Relaxed structures: I41/amd Sn(100) on R-3 ZnSnF6(01-12)

6 cells of Sn(100) on 4 of ZnSnF6(01-12), with [013] along [01-1-1]; the film is strained by +1.9% and −3.5% in the plane and +1.3% along its normal. The learned potential PET-MAD placed the film on the substrate, for up to three pairs of terminations. DFT then relaxed up to 6 Å on each side of the interface, with the rest of the substrate held and the rest of the film rigid, and the same atoms of each slab alone.

The interface (F120Sn68Zn20), relaxed in r2SCAN+rVV10:
208
Lattice="0 10.9695 0 -10.0001 -5.4848 0 0 0 43.2" pbc="T T F"
F -6.791 -0.726 6.73
F -1.791 -0.726 6.73
F -6.791 4.758 6.73
F -1.791 4.758 6.73
F -8.511 -2.586 7.982
F -9.153 0.159 8.039
F -4.153 0.159 8.039
F -8.511 2.898 7.982
F -3.511 2.899 7.982
F -9.153 5.644 8.039
F -4.153 5.644 8.039
F -3.511 8.383 7.982
Sn -7.523 -0.914 8.473
Sn -2.523 -0.914 8.473
Sn -7.523 4.571 8.473
Sn -2.523 4.571 8.473
Zn -9.989 -3.68 8.674
Zn -9.989 1.805 8.674
Zn -4.989 1.805 8.674
Zn -4.989 7.29 8.674
F -5.963 -2.028 9.055
F -6.631 0.788 9.068
F -1.631 0.788 9.068
F -5.963 3.456 9.055
F -0.963 3.456 9.055
F -6.631 6.273 9.068
F -1.631 6.273 9.068
F -0.963 8.941 9.055
F -8.174 -1.111 10.347
F -3.174 -1.111 10.347
F -8.174 4.374 10.347
F -3.174 4.374 10.347
F -9.212 -3.869 10.489
F -9.212 1.616 10.489
F -4.212 1.616 10.489
F -4.212 7.101 10.489
F -6.593 -3.064 11.728
F -5.874 -0.293 11.723
F -0.874 -0.293 11.723
F -6.593 2.421 11.728
F -1.593 2.421 11.728
F -5.874 5.192 11.723
F -0.874 5.192 11.723
F -1.593 7.906 11.728
Zn -7.5 -1.353 12.279
Zn -2.5 -1.353 12.279
Sn -5 1.39 12.279
Sn 0 1.39 12.279
Zn -7.5 4.132 12.279
Zn -2.5 4.132 12.279
Sn -5 6.875 12.279
Sn 0 6.875 12.279
F -9.13 -2.403 12.826
F -8.391 0.372 12.82
F -3.391 0.372 12.82
F -9.13 3.082 12.826
F -4.13 3.082 12.826
F -8.391 5.856 12.82
F -3.391 5.856 12.82
F -4.13 8.567 12.826
F -6.761 -1.591 14.138
F -5.739 1.165 14.101
F -0.739 1.165 14.101
F -6.761 3.894 14.138
F -1.761 3.894 14.138
F -5.739 6.649 14.101
F -0.739 6.649 14.101
F -1.761 9.379 14.138
F -8.37 -3.508 15.414
F -9.109 -0.798 15.419
F -4.109 -0.798 15.419
F -8.37 1.977 15.414
F -3.37 1.977 15.414
F -9.109 4.687 15.419
F -4.109 4.687 15.419
F -3.37 7.462 15.414
Sn -7.5 -1.816 15.961
Zn -5 0.927 15.961
Zn 0 0.927 15.961
Sn -7.5 3.669 15.961
Sn -2.5 3.669 15.961
Zn -5 6.411 15.961
Zn 0 6.411 15.961
Sn -2.5 9.154 15.961
F -5.891 -2.834 16.502
F -6.63 -0.124 16.508
F -1.63 -0.124 16.508
F -5.891 2.651 16.502
F -0.891 2.651 16.502
F -6.63 5.361 16.508
F -1.63 5.361 16.508
F -0.891 8.136 16.502
F -9.261 -4.796 17.82
F -8.239 -2.041 17.783
F -9.261 0.689 17.82
F -4.261 0.689 17.82
F -8.239 3.444 17.783
F -3.239 3.444 17.783
F -4.261 6.173 17.82
F -3.239 8.928 17.783
F -5.87 -1.229 19.096
F -6.609 1.482 19.101
F -1.609 1.482 19.101
F -5.87 4.256 19.096
F -0.87 4.256 19.096
F -6.609 6.966 19.101
F -1.609 6.966 19.101
F -0.87 9.741 19.096
Sn -9.998 -5.023 19.621
Sn -9.998 0.462 19.62
Sn -4.998 0.461 19.624
Sn -4.998 5.946 19.623
Zn -7.495 -2.284 19.659
Zn -7.494 3.201 19.661
Zn -2.496 3.201 19.656
Zn -2.495 8.686 19.658
F -9.112 -3.357 20.221
F -8.419 -0.581 20.212
F -3.42 -0.583 20.214
F -9.112 2.127 20.222
F -4.112 2.128 20.222
F -8.419 4.904 20.21
F -3.42 4.903 20.213
F -4.112 7.612 20.222
F -5.774 0.232 21.439
F -0.789 0.237 21.429
F -5.777 5.72 21.436
F -0.789 5.723 21.428
F -6.752 -2.531 21.565
F -6.757 2.949 21.569
F -1.762 2.955 21.562
F -1.77 8.443 21.569
F -8.319 -4.492 22.872
F -9.017 -1.686 22.875
F -4.013 -1.682 22.949
F -8.311 0.993 22.885
F -3.328 1.007 22.909
F -9.016 3.803 22.875
F -4.012 3.805 22.918
F -3.326 6.49 22.906
Zn -9.988 -0.012 23.198
Zn -5.005 -0.009 23.228
Zn -9.993 5.473 23.203
Zn -5.001 5.476 23.22
Sn -7.432 -2.779 23.407
Sn -7.431 2.712 23.416
Sn -2.416 2.714 23.414
Sn -2.413 8.193 23.424
F -5.825 1.635 23.947
F -0.807 1.638 23.919
F -5.823 7.122 23.941
F -0.795 7.122 23.916
F -6.467 -1.117 23.989
F -6.459 4.375 23.985
F -1.443 4.376 23.975
F -1.443 9.857 23.985
F -8.213 -2.976 25.164
F -8.201 2.544 25.178
F -3.136 2.543 25.203
F -3.107 7.982 25.218
Sn -4.252 -0.288 27.519
Sn -0.662 -0.049 27.478
Sn -0.92 5.198 27.5
Sn -7.32 -0.057 27.614
Sn -7.596 5.21 27.615
Sn -3.977 5.405 27.552
Sn -5.869 -3.1 27.669
Sn -8.983 -2.721 27.702
Sn -9.238 2.378 27.679
Sn -2.589 2.371 27.732
Sn -5.685 2.749 27.653
Sn -2.343 8.252 27.723
Sn -7.519 -0.316 30.543
Sn -0.861 -0.308 30.453
Sn -4.055 -0.038 30.482
Sn -4.19 5.171 30.497
Sn -7.389 5.448 30.544
Sn -0.711 5.443 30.466
Sn -9.248 -3.006 30.628
Sn -5.667 -2.839 30.582
Sn -5.909 2.487 30.573
Sn -9.009 2.659 30.617
Sn -2.575 7.954 30.65
Sn -2.333 2.664 30.655
Sn -5.92 -3.085 33.535
Sn -8.99 -2.751 33.533
Sn -4.254 -0.343 33.535
Sn -7.323 -0.009 33.533
Sn -0.656 -0.009 33.533
Sn -9.254 2.399 33.535
Sn -2.587 2.399 33.535
Sn -5.656 2.734 33.533
Sn -7.587 5.142 33.535
Sn -0.92 5.142 33.535
Sn -3.99 5.476 33.533
Sn -2.323 8.219 33.533
Sn -9.225 -3.035 36.492
Sn -5.686 -2.791 36.495
Sn -7.558 -0.293 36.492
Sn -0.891 -0.293 36.492
Sn -4.019 -0.049 36.495
Sn -5.891 2.45 36.492
Sn -9.019 2.693 36.495
Sn -2.352 2.693 36.495
Sn -4.225 5.192 36.492
Sn -7.352 5.436 36.495
Sn -0.685 5.436 36.495
Sn -2.558 7.935 36.492

The strained slab of I41/amd Sn(100) alone (Sn48), relaxed in r2SCAN+rVV10:
48
Lattice="0 10.9695 0 -10.0001 -5.4848 0 0 0 22.4" pbc="T T F"
Sn -5.927 -2.984 6.783
Sn -8.998 -2.834 6.784
Sn -4.196 -0.315 6.775
Sn -7.382 -0.021 6.771
Sn -0.715 -0.021 6.771
Sn -9.261 2.501 6.783
Sn -2.594 2.501 6.783
Sn -5.665 2.651 6.784
Sn -7.529 5.171 6.775
Sn -0.862 5.17 6.776
Sn -4.049 5.464 6.771
Sn -2.332 8.135 6.784
Sn -9.189 -2.935 9.712
Sn -5.724 -2.882 9.712
Sn -7.491 -0.228 9.704
Sn -0.824 -0.228 9.704
Sn -4.094 -0.106 9.706
Sn -5.856 2.549 9.712
Sn -9.057 2.603 9.712
Sn -2.39 2.602 9.712
Sn -4.157 5.257 9.704
Sn -7.428 5.379 9.706
Sn -0.761 5.379 9.706
Sn -2.522 8.034 9.712
Sn -5.919 -3.079 12.683
Sn -8.988 -2.744 12.681
Sn -4.252 -0.336 12.683
Sn -7.322 -0.002 12.681
Sn -0.655 -0.002 12.681
Sn -9.252 2.406 12.683
Sn -2.586 2.406 12.683
Sn -5.655 2.741 12.681
Sn -7.586 5.149 12.683
Sn -0.919 5.149 12.683
Sn -3.988 5.483 12.681
Sn -2.321 8.225 12.681
Sn -9.223 -3.028 15.64
Sn -5.684 -2.784 15.643
Sn -7.556 -0.286 15.64
Sn -0.889 -0.286 15.64
Sn -4.017 -0.042 15.643
Sn -5.89 2.457 15.64
Sn -9.017 2.7 15.643
Sn -2.351 2.7 15.643
Sn -4.223 5.199 15.64
Sn -7.351 5.443 15.643
Sn -0.684 5.443 15.643
Sn -2.556 7.941 15.64
